Relaxed structures: CoNiSn4

Films of CoNiSn4 with (11-20) faces were cut to different thicknesses. Each has the bulk's composition, and bare surfaces. Indices refer to the conventional cell of the ordered crystal (R-3m). On the cubic axes of the simpler crystal in which Co and Ni aren't told apart, (11-20) is of the type {110}. The in-plane lattice was held at the bulk's, and all atoms relaxed.

CoNiSn4 (R-3m), relaxed in r2SCAN:
{"group": "R-3m", "cell": {"a": 4.361, "c": 21.421}, "sites": [["Co", "3a", 0, 0, 0], ["Ni", "3b", 0, 0, 0.5], ["Sn", "6c", 0, 0, 0.1235], ["Sn", "6c", 0, 0, 0.3737]]}

CoNiSn4 (R-3m), relaxed in PBEsol:
{"group": "R-3m", "cell": {"a": 4.344, "c": 21.322}, "sites": [["Co", "3a", 0, 0, 0], ["Ni", "3b", 0, 0, 0.5], ["Sn", "6c", 0, 0, 0.1235], ["Sn", "6c", 0, 0, 0.3737]]}

The (11-20) surface of CoNiSn4 (R-3m), 4.3 Å film, relaxed in r2SCAN:
12
Lattice="7.571 0.0056 0 -2.5172 7.1216 0 0 0 15.1736" pbc="T T F"
Sn 6.304 0.923 6.486
Sn 3.794 2.689 6.486
Sn 1.26 4.438 6.486
Sn -1.25 6.204 6.486
Ni 3.786 0.003 6.579
Co -1.259 3.561 6.667
Co 0 0 8.507
Ni 2.527 3.564 8.594
Sn 2.519 0.878 8.688
Sn 0.008 2.643 8.687
Sn 5.046 4.484 8.687
Sn 2.535 6.25 8.688

The (11-20) surface of CoNiSn4 (R-3m), 4.3 Å film, relaxed in PBEsol:
12
Lattice="7.5367 0.004 0 -2.5072 7.0935 0 0 0 15.1736" pbc="T T F"
Sn 6.27 0.924 6.484
Sn 3.784 2.675 6.486
Sn 1.246 4.423 6.486
Sn -1.24 6.173 6.484
Ni 3.768 0.002 6.587
Co -1.254 3.547 6.677
Co 0 0 8.496
Ni 2.515 3.549 8.586
Sn 2.499 0.876 8.688
Sn 0.013 2.626 8.69
Sn 5.016 4.471 8.69
Sn 2.53 6.221 8.688

The (11-20) surface of CoNiSn4 (R-3m), 6.5 Å film, relaxed in r2SCAN:
18
Lattice="7.571 0.0056 0 -2.5172 7.1216 0 0 0 17.3471" pbc="T T F"
Sn 3.822 2.685 6.414
Sn 1.232 4.442 6.414
Sn 6.312 0.922 6.454
Sn -1.258 6.205 6.454
Co -1.259 3.561 6.642
Ni 3.786 0.003 6.668
Co 0 0 8.674
Sn 2.469 0.926 8.674
Sn 0.01 2.664 8.674
Ni 2.527 3.564 8.674
Sn 5.044 4.464 8.674
Sn 2.585 6.201 8.674
Ni 3.786 0.003 10.679
Co -1.259 3.561 10.705
Sn 6.312 0.922 10.893
Sn 3.822 2.685 10.933
Sn 1.232 4.442 10.933
Sn -1.258 6.205 10.893

The (11-20) surface of CoNiSn4 (R-3m), 6.5 Å film, relaxed in PBEsol:
18
Lattice="7.5367 0.004 0 -2.5072 7.0935 0 0 0 17.3471" pbc="T T F"
Sn 3.806 2.674 6.422
Sn 1.223 4.424 6.422
Sn 6.282 0.922 6.466
Sn -1.253 6.175 6.466
Co -1.254 3.547 6.647
Ni 3.768 0.002 6.673
Co 0 0 8.674
Sn 2.46 0.922 8.674
Sn 0.012 2.654 8.674
Ni 2.515 3.549 8.674
Sn 5.017 4.443 8.674
Sn 2.569 6.176 8.674
Ni 3.768 0.002 10.674
Co -1.254 3.547 10.7
Sn 6.282 0.922 10.881
Sn 3.806 2.674 10.925
Sn 1.223 4.424 10.925
Sn -1.253 6.175 10.881

The (11-20) surface of CoNiSn4 (R-3m), 8.7 Å film, relaxed in r2SCAN:
24
Lattice="7.571 0.0056 0 -2.5172 7.1216 0 0 0 19.5207" pbc="T T F"
Sn 6.345 0.91 6.413
Sn 3.789 2.703 6.414
Sn 1.264 4.424 6.414
Sn -1.291 6.217 6.413
Ni 3.786 0.003 6.613
Co -1.259 3.561 6.649
Sn 2.479 0.904 8.627
Sn 2.575 6.223 8.627
Co 0 0 8.705
Sn -0.001 2.654 8.66
Sn 5.055 4.473 8.66
Ni 2.527 3.564 8.756
Ni 3.786 0.003 10.765
Co -1.259 3.561 10.816
Sn 6.313 0.912 10.861
Sn 3.833 2.663 10.893
Sn 1.22 4.465 10.893
Sn -1.26 6.215 10.861
Co 0 0 12.872
Ni 2.527 3.564 12.908
Sn 2.523 0.864 13.106
Sn -0.032 2.656 13.107
Sn 5.086 4.471 13.107
Sn 2.531 6.264 13.106

The (11-20) surface of CoNiSn4 (R-3m), 8.7 Å film, relaxed in PBEsol:
24
Lattice="7.5367 0.004 0 -2.5072 7.0935 0 0 0 19.5207" pbc="T T F"
Sn 6.31 0.913 6.426
Sn 3.781 2.691 6.422
Sn 1.249 4.406 6.422
Sn -1.281 6.184 6.426
Ni 3.768 0.002 6.628
Co -1.254 3.547 6.669
Sn 2.469 0.901 8.634
Sn 2.56 6.196 8.634
Co 0 0 8.701
Sn 0.001 2.645 8.671
Sn 5.028 4.452 8.671
Ni 2.515 3.549 8.756
Ni 3.768 0.002 10.765
Sn 6.282 0.906 10.85
Co -1.254 3.547 10.82
Sn -1.253 6.192 10.85
Sn 3.814 2.649 10.887
Sn 1.216 4.448 10.887
Co 0 0 12.852
Ni 2.515 3.549 12.893
Sn 2.502 0.86 13.098
Sn -0.027 2.637 13.095
Sn 5.056 4.46 13.095
Sn 2.527 6.238 13.098
